Relaxed structures from a DFT study of CCHCH2CCCH2CHC adsorbed on Rh(211)

They can include metastable forms and reference structures, such as a clean host or a free molecule. Learned potentials proposed many of the starting structures, and made any amorphous part.

A slab (C8H6Rh72), relaxed in rev-vdW-DF2 with the first 36 atoms held:
86
Lattice="10.4379 0 0 -2.0876 10.227 0 0 0 25" pbc="T T F"
Rh 9.394 0.852 6
Rh 7.307 2.557 6
Rh 5.219 4.261 6
Rh 3.131 5.966 6
Rh 1.044 7.67 6
Rh -1.044 9.375 6
Rh 3.479 0 6.778
Rh 1.392 1.704 6.778
Rh -0.696 3.409 6.778
Rh 7.654 5.114 6.778
Rh 5.567 6.818 6.778
Rh 3.479 8.523 6.778
Rh 5.915 0.852 7.556
Rh 3.827 2.557 7.556
Rh 1.74 4.261 7.556
Rh -0.348 5.966 7.556
Rh 8.002 7.67 7.556
Rh 5.915 9.375 7.556
Rh 0 0 8.334
Rh 8.35 1.704 8.334
Rh 6.263 3.409 8.334
Rh 4.175 5.114 8.334
Rh 2.088 6.818 8.334
Rh 0 8.523 8.334
Rh 2.436 0.852 9.112
Rh 0.348 2.557 9.112
Rh 8.698 4.261 9.112
Rh 6.611 5.966 9.112
Rh 4.523 7.67 9.112
Rh 2.436 9.375 9.112
Rh 6.959 0 9.89
Rh 4.871 1.704 9.89
Rh 2.783 3.409 9.89
Rh 0.696 5.114 9.89
Rh -1.392 6.818 9.89
Rh 6.959 8.523 9.89
Rh 9.387 0.841 10.611
Rh 7.279 2.559 10.626
Rh 5.212 4.267 10.64
Rh -1.045 9.349 10.637
Rh 3.125 5.966 10.655
Rh 1.039 7.663 10.651
Rh 1.368 1.676 11.415
Rh 9.739 3.404 11.395
Rh 7.651 5.079 11.431
Rh 5.553 6.793 11.419
Rh 3.462 8.502 11.417
Rh 1.355 10.191 11.442
Rh 5.905 0.858 12.183
Rh 3.814 2.552 12.174
Rh 1.744 4.269 12.163
Rh -0.351 5.956 12.164
Rh 8.006 7.633 12.175
Rh 5.911 9.365 12.176
Rh 8.312 1.686 12.892
Rh 6.205 3.426 13.013
Rh 4.147 5.123 13.03
Rh 8.332 10.219 12.969
Rh 2.091 6.883 13.127
Rh -0.024 8.536 13.222
Rh 6.614 5.929 13.727
Rh 4.549 7.691 13.732
Rh 2.426 0.841 13.848
Rh 0.336 2.512 13.774
Rh 2.548 9.429 13.75
Rh 8.634 4.174 13.861
Rh 4.864 1.7 14.426
Rh 2.733 3.355 14.41
Rh 0.72 5.064 14.405
Rh 7.015 8.469 14.414
Rh 7.1 0.07 14.491
C 8.989 2.346 14.64
Rh 9.008 6.69 14.556
C 0.672 7.096 14.642
C -0.613 9.605 14.988
C -2.023 9.911 14.985
C 8.599 1.319 15.596
C 0.175 7.486 15.914
C 9.795 0.48 16.085
C 0.027 8.962 16.208
H 7.938 1.666 16.41
H 1.034 9.384 16.4
H 0.088 1.15 16.585
H 0.316 6.821 16.777
H 7.354 9.994 16.857
H -0.589 9.133 17.108

A slab (C8H6Rh72), relaxed in rev-vdW-DF2 with the first 36 atoms held:
86
Lattice="10.4379 0 0 -2.0876 10.227 0 0 0 25" pbc="T T F"
Rh 9.394 0.852 6
Rh 7.307 2.557 6
Rh 5.219 4.261 6
Rh 3.131 5.966 6
Rh 1.044 7.67 6
Rh -1.044 9.375 6
Rh 3.479 0 6.778
Rh 1.392 1.704 6.778
Rh -0.696 3.409 6.778
Rh 7.654 5.114 6.778
Rh 5.567 6.818 6.778
Rh 3.479 8.523 6.778
Rh 5.915 0.852 7.556
Rh 3.827 2.557 7.556
Rh 1.74 4.261 7.556
Rh -0.348 5.966 7.556
Rh 8.002 7.67 7.556
Rh 5.915 9.375 7.556
Rh 0 0 8.334
Rh 8.35 1.704 8.334
Rh 6.263 3.409 8.334
Rh 4.175 5.114 8.334
Rh 2.088 6.818 8.334
Rh 0 8.523 8.334
Rh 2.436 0.852 9.112
Rh 0.348 2.557 9.112
Rh 8.698 4.261 9.112
Rh 6.611 5.966 9.112
Rh 4.523 7.67 9.112
Rh 2.436 9.375 9.112
Rh 6.959 0 9.89
Rh 4.871 1.704 9.89
Rh 2.783 3.409 9.89
Rh 0.696 5.114 9.89
Rh -1.392 6.818 9.89
Rh 6.959 8.523 9.89
Rh 9.389 0.834 10.635
Rh 7.296 2.547 10.614
Rh 5.201 4.272 10.625
Rh 3.127 5.968 10.637
Rh 1.044 7.662 10.63
Rh -1.045 9.372 10.634
Rh 1.369 1.676 11.444
Rh 9.716 3.389 11.418
Rh 7.649 5.109 11.395
Rh 5.559 6.783 11.434
Rh 3.459 8.502 11.421
Rh 1.371 10.212 11.426
Rh 5.902 0.845 12.178
Rh 3.8 2.54 12.2
Rh 1.732 4.262 12.176
Rh -0.344 5.984 12.172
Rh 7.998 7.657 12.159
Rh 5.917 9.344 12.17
Rh 6.217 3.387 12.902
Rh 8.326 1.713 12.984
Rh 4.122 5.114 13.016
Rh 2.076 6.827 13.028
Rh 0.018 8.552 13.017
Rh 10.4 0.009 13.156
Rh 4.513 7.633 13.723
Rh 2.463 9.396 13.737
Rh 0.325 2.558 13.808
Rh 8.699 4.257 13.778
Rh 2.468 0.812 13.921
Rh 6.567 5.897 13.868
Rh 2.755 3.384 14.43
Rh 0.655 5.076 14.414
Rh 6.938 8.406 14.448
Rh 4.929 10.171 14.409
Rh 4.985 1.763 14.499
Rh -1.359 6.881 14.451
C 6.916 4.056 14.637
C -1.232 8.953 14.593
C 9.843 1.06 14.954
C 8.437 1.358 15.005
C -0.694 9.949 15.521
C 6.531 3.016 15.585
C 0.302 0.609 16.104
C 7.731 2.18 16.087
H 0.088 9.612 16.219
H 5.864 3.356 16.397
H 0.726 1.484 16.629
H 8.463 2.865 16.567
H 10.147 0.035 16.847
H 7.381 1.489 16.877

A slab (C8H6Rh72), relaxed in rev-vdW-DF2 with the first 36 atoms held:
86
Lattice="10.4379 0 0 -2.0876 10.227 0 0 0 25" pbc="T T F"
Rh 9.394 0.852 6
Rh 7.307 2.557 6
Rh 5.219 4.261 6
Rh 3.131 5.966 6
Rh 1.044 7.67 6
Rh -1.044 9.375 6
Rh 3.479 0 6.778
Rh 1.392 1.704 6.778
Rh -0.696 3.409 6.778
Rh 7.654 5.114 6.778
Rh 5.567 6.818 6.778
Rh 3.479 8.523 6.778
Rh 5.915 0.852 7.556
Rh 3.827 2.557 7.556
Rh 1.74 4.261 7.556
Rh -0.348 5.966 7.556
Rh 8.002 7.67 7.556
Rh 5.915 9.375 7.556
Rh 0 0 8.334
Rh 8.35 1.704 8.334
Rh 6.263 3.409 8.334
Rh 4.175 5.114 8.334
Rh 2.088 6.818 8.334
Rh 0 8.523 8.334
Rh 2.436 0.852 9.112
Rh 0.348 2.557 9.112
Rh 8.698 4.261 9.112
Rh 6.611 5.966 9.112
Rh 4.523 7.67 9.112
Rh 2.436 9.375 9.112
Rh 6.959 0 9.89
Rh 4.871 1.704 9.89
Rh 2.783 3.409 9.89
Rh 0.696 5.114 9.89
Rh -1.392 6.818 9.89
Rh 6.959 8.523 9.89
Rh 9.38 0.835 10.63
Rh 7.295 2.55 10.611
Rh 5.203 4.278 10.618
Rh 3.126 5.97 10.637
Rh 1.05 7.662 10.63
Rh -1.049 9.369 10.644
Rh 1.365 1.68 11.445
Rh 9.719 3.385 11.42
Rh 7.656 5.111 11.391
Rh 5.563 6.789 11.43
Rh 3.468 8.503 11.422
Rh 1.374 10.209 11.419
Rh 5.9 0.848 12.173
Rh 3.81 2.57 12.176
Rh 1.727 4.253 12.176
Rh -0.337 5.987 12.167
Rh 8.005 7.655 12.191
Rh 5.932 9.341 12.178
Rh 6.206 3.397 12.897
Rh 8.312 1.738 12.974
Rh 4.115 5.123 13.02
Rh 2.074 6.829 13.03
Rh 10.383 0.06 13.14
Rh 0.006 8.5 13.082
Rh 4.54 7.647 13.735
Rh 2.491 9.383 13.741
Rh 8.682 4.261 13.777
Rh 2.473 0.821 13.855
Rh 0.307 2.56 13.889
Rh 6.543 5.923 13.853
Rh 2.755 3.361 14.418
Rh 0.655 5.071 14.415
Rh 9.039 6.733 14.446
Rh 4.923 10.183 14.405
Rh 4.962 1.759 14.481
Rh 7.026 8.437 14.527
C -0.816 9.552 14.508
C 6.875 4.101 14.63
C 9.734 1.12 15.003
C 8.337 1.442 14.99
C 6.448 3.079 15.573
C -1.653 9.286 15.659
C 7.622 2.231 16.087
C 10.328 0.379 16.205
H 5.762 3.429 16.363
H -1.283 8.573 16.417
H 8.35 2.894 16.6
H 0.71 0.958 16.671
H 7.253 1.517 16.848
H 9.549 0.208 16.967

A slab (C8H6Rh72), relaxed in rev-vdW-DF2 with the first 36 atoms held:
86
Lattice="10.4379 0 0 -2.0876 10.227 0 0 0 25" pbc="T T F"
Rh 9.394 0.852 6
Rh 7.307 2.557 6
Rh 5.219 4.261 6
Rh 3.131 5.966 6
Rh 1.044 7.67 6
Rh -1.044 9.375 6
Rh 3.479 0 6.778
Rh 1.392 1.704 6.778
Rh -0.696 3.409 6.778
Rh 7.654 5.114 6.778
Rh 5.567 6.818 6.778
Rh 3.479 8.523 6.778
Rh 5.915 0.852 7.556
Rh 3.827 2.557 7.556
Rh 1.74 4.261 7.556
Rh -0.348 5.966 7.556
Rh 8.002 7.67 7.556
Rh 5.915 9.375 7.556
Rh 0 0 8.334
Rh 8.35 1.704 8.334
Rh 6.263 3.409 8.334
Rh 4.175 5.114 8.334
Rh 2.088 6.818 8.334
Rh 0 8.523 8.334
Rh 2.436 0.852 9.112
Rh 0.348 2.557 9.112
Rh 8.698 4.261 9.112
Rh 6.611 5.966 9.112
Rh 4.523 7.67 9.112
Rh 2.436 9.375 9.112
Rh 6.959 0 9.89
Rh 4.871 1.704 9.89
Rh 2.783 3.409 9.89
Rh 0.696 5.114 9.89
Rh -1.392 6.818 9.89
Rh 6.959 8.523 9.89
Rh 9.373 0.849 10.642
Rh 7.299 2.558 10.639
Rh 5.216 4.263 10.649
Rh 3.138 5.949 10.626
Rh 1.038 7.661 10.629
Rh -1.051 9.363 10.646
Rh 1.369 1.68 11.422
Rh 9.728 3.379 11.428
Rh 7.638 5.095 11.407
Rh 5.56 6.819 11.393
Rh 3.46 8.506 11.416
Rh 1.368 10.196 11.433
Rh 5.892 0.837 12.18
Rh 3.824 2.544 12.176
Rh 1.749 4.263 12.179
Rh -0.352 5.963 12.157
Rh 8.004 7.664 12.178
Rh 5.908 9.375 12.177
Rh 10.379 0.02 13.036
Rh 8.314 1.726 13.017
Rh 6.239 3.409 13.028
Rh 4.172 5.137 13.022
Rh 2.116 6.822 12.985
Rh -0.02 8.529 13.151
Rh 8.67 4.265 13.702
Rh 6.585 5.956 13.708
Rh 4.544 7.67 13.719
Rh 0.247 2.586 13.791
Rh 2.416 0.831 13.893
Rh 2.445 9.33 13.883
Rh 4.905 1.669 14.431
Rh 0.688 5.198 14.444
Rh 8.999 6.73 14.444
Rh 6.997 8.493 14.439
Rh 4.85 10.193 14.421
Rh 2.804 3.382 14.453
C 0.93 7.231 14.564
C -0.537 9.451 14.955
C -1.933 9.782 15.051
C 1.602 2.06 15.251
C 1.472 8.202 15.51
C 0.39 1.902 15.935
C 10.188 0.539 16.139
C 0.362 9.037 16.116
H 9.091 0.668 16.159
H 2.27 7.854 16.183
H 0.053 2.694 16.616
H 0.748 9.922 16.649
H -0.211 8.43 16.85
H 0.046 0.134 17.13

A slab (C8H6Rh72), relaxed in rev-vdW-DF2 with the first 36 atoms held:
86
Lattice="10.4379 0 0 -2.0876 10.227 0 0 0 25" pbc="T T F"
Rh 9.394 0.852 6
Rh 7.307 2.557 6
Rh 5.219 4.261 6
Rh 3.131 5.966 6
Rh 1.044 7.67 6
Rh -1.044 9.375 6
Rh 3.479 0 6.778
Rh 1.392 1.704 6.778
Rh -0.696 3.409 6.778
Rh 7.654 5.114 6.778
Rh 5.567 6.818 6.778
Rh 3.479 8.523 6.778
Rh 5.915 0.852 7.556
Rh 3.827 2.557 7.556
Rh 1.74 4.261 7.556
Rh -0.348 5.966 7.556
Rh 8.002 7.67 7.556
Rh 5.915 9.375 7.556
Rh 0 0 8.334
Rh 8.35 1.704 8.334
Rh 6.263 3.409 8.334
Rh 4.175 5.114 8.334
Rh 2.088 6.818 8.334
Rh 0 8.523 8.334
Rh 2.436 0.852 9.112
Rh 0.348 2.557 9.112
Rh 8.698 4.261 9.112
Rh 6.611 5.966 9.112
Rh 4.523 7.67 9.112
Rh 2.436 9.375 9.112
Rh 6.959 0 9.89
Rh 4.871 1.704 9.89
Rh 2.783 3.409 9.89
Rh 0.696 5.114 9.89
Rh -1.392 6.818 9.89
Rh 6.959 8.523 9.89
Rh 9.369 0.862 10.61
Rh 7.29 2.543 10.646
Rh 5.22 4.258 10.619
Rh 3.116 5.965 10.642
Rh -1.05 9.358 10.644
Rh 1.023 7.66 10.664
Rh 1.378 1.688 11.396
Rh 9.725 3.383 11.402
Rh 7.634 5.096 11.416
Rh 5.54 6.798 11.419
Rh 3.458 8.489 11.434
Rh 1.36 10.202 11.433
Rh 5.924 0.85 12.178
Rh 3.838 2.558 12.16
Rh 1.732 4.251 12.159
Rh -0.331 5.959 12.172
Rh 7.981 7.648 12.183
Rh 5.9 9.342 12.191
Rh 10.372 0.003 12.95
Rh 8.355 1.694 13.019
Rh 6.256 3.413 13.01
Rh 4.174 5.123 13.002
Rh 2.065 6.889 13.121
Rh -0.05 8.543 13.309
Rh 0.33 2.586 13.712
Rh 8.688 4.176 13.694
Rh 6.563 5.947 13.722
Rh 2.504 9.44 13.736
Rh 2.415 0.883 13.814
Rh 4.523 7.629 13.911
Rh 4.846 1.692 14.411
Rh 2.807 3.393 14.433
Rh 8.959 6.591 14.383
Rh 4.884 10.209 14.425
Rh 0.811 5.128 14.491
Rh 7.048 8.507 14.522
C -1.066 9.896 14.512
C 3.029 5.395 14.641
C 1.242 7.063 15.14
C -0.016 7.672 15.233
C 3.546 6.455 15.502
C -1.679 9.364 15.703
C 2.384 7.204 16.128
H 4.389 6.179 16.154
H 2.61 8.269 16.332
C -0.652 8.45 16.368
H 8.245 10.092 16.35
H 0.1 9.076 16.895
H 2.098 6.742 17.097
H -1.089 7.764 17.114
